Relaxed structures from a DFT study of gaseous IrCp(C2H4)(CO); name: carbonyl(cyclopentadienyl)(ethylene)iridium

They can include metastable forms and fragments. An ion may have rearranged or come apart. Learned potentials proposed many of the starting structures.

The neutral form of IrCp(C2H4)(CO) (8 C, 9 H, 1 Ir and 1 O atoms, singlet), relaxed in ωB97X-D3(BJ):
19
pbc="F F F"
Ir 0.302 -0.095 -0.354
C 1.089 1.75 0.558
C -0.248 2.056 0.12
C -1.128 1.211 0.852
C -0.351 0.423 1.762
C 1.022 0.774 1.611
H 1.997 2.237 0.204
H -0.531 2.795 -0.628
H -2.211 1.166 0.74
H -0.749 -0.315 2.458
H 1.859 0.38 2.184
C -1.111 -1.359 -1.284
C -0.288 -2.123 -0.385
H -0.997 -1.49 -2.365
H -2.136 -1.111 -0.986
H 0.446 -2.827 -0.79
H -0.703 -2.44 0.579
C 1.495 -0.413 -1.712
O 2.243 -0.62 -2.564

The cation of IrCp(C2H4)(CO) (8 C, 9 H, 1 Ir and 1 O atoms, charge +1, doublet), relaxed in ωB97X-D3(BJ):
19
pbc="F F F"
Ir -0.095 0.087 -0.509
C 1.282 1.358 0.687
C 0.172 2.145 0.206
C -1.023 1.645 0.817
C -0.67 0.501 1.596
C 0.758 0.347 1.542
H 2.333 1.509 0.442
H 0.242 3.017 -0.444
H -2.031 2.032 0.665
H -1.356 -0.108 2.185
H 1.34 -0.421 2.053
C 0.25 -2.105 -0.567
C -1.12 -1.83 -0.65
H 0.696 -2.42 0.381
H 0.822 -2.378 -1.458
H -1.765 -1.964 0.223
H -1.628 -1.861 -1.622
C 0.655 0.181 -2.262
O 1.138 0.264 -3.284

The anion of IrCp(C2H4)(CO) (8 C, 9 H, 1 Ir and 1 O atoms, charge -1, doublet), relaxed in ωB97X-D3(BJ):
19
pbc="F F F"
Ir 0.109 -0.187 0.381
C 1.624 0.819 -1.061
C 1.382 1.659 0.073
C 0.021 2.105 0.03
C -0.568 1.552 -1.155
C 0.408 0.769 -1.819
H 2.572 0.354 -1.33
H 2.109 1.91 0.846
H -0.458 2.787 0.731
H -1.606 1.673 -1.466
H 0.246 0.185 -2.726
C -1.596 -1.313 0.758
C -0.591 -2.12 0.082
H -2.489 -1.002 0.194
H -1.81 -1.525 1.813
H -0.753 -2.391 -0.973
H -0.087 -2.911 0.652
C 0.807 -0.753 2.073
O 0.681 -1.611 2.897
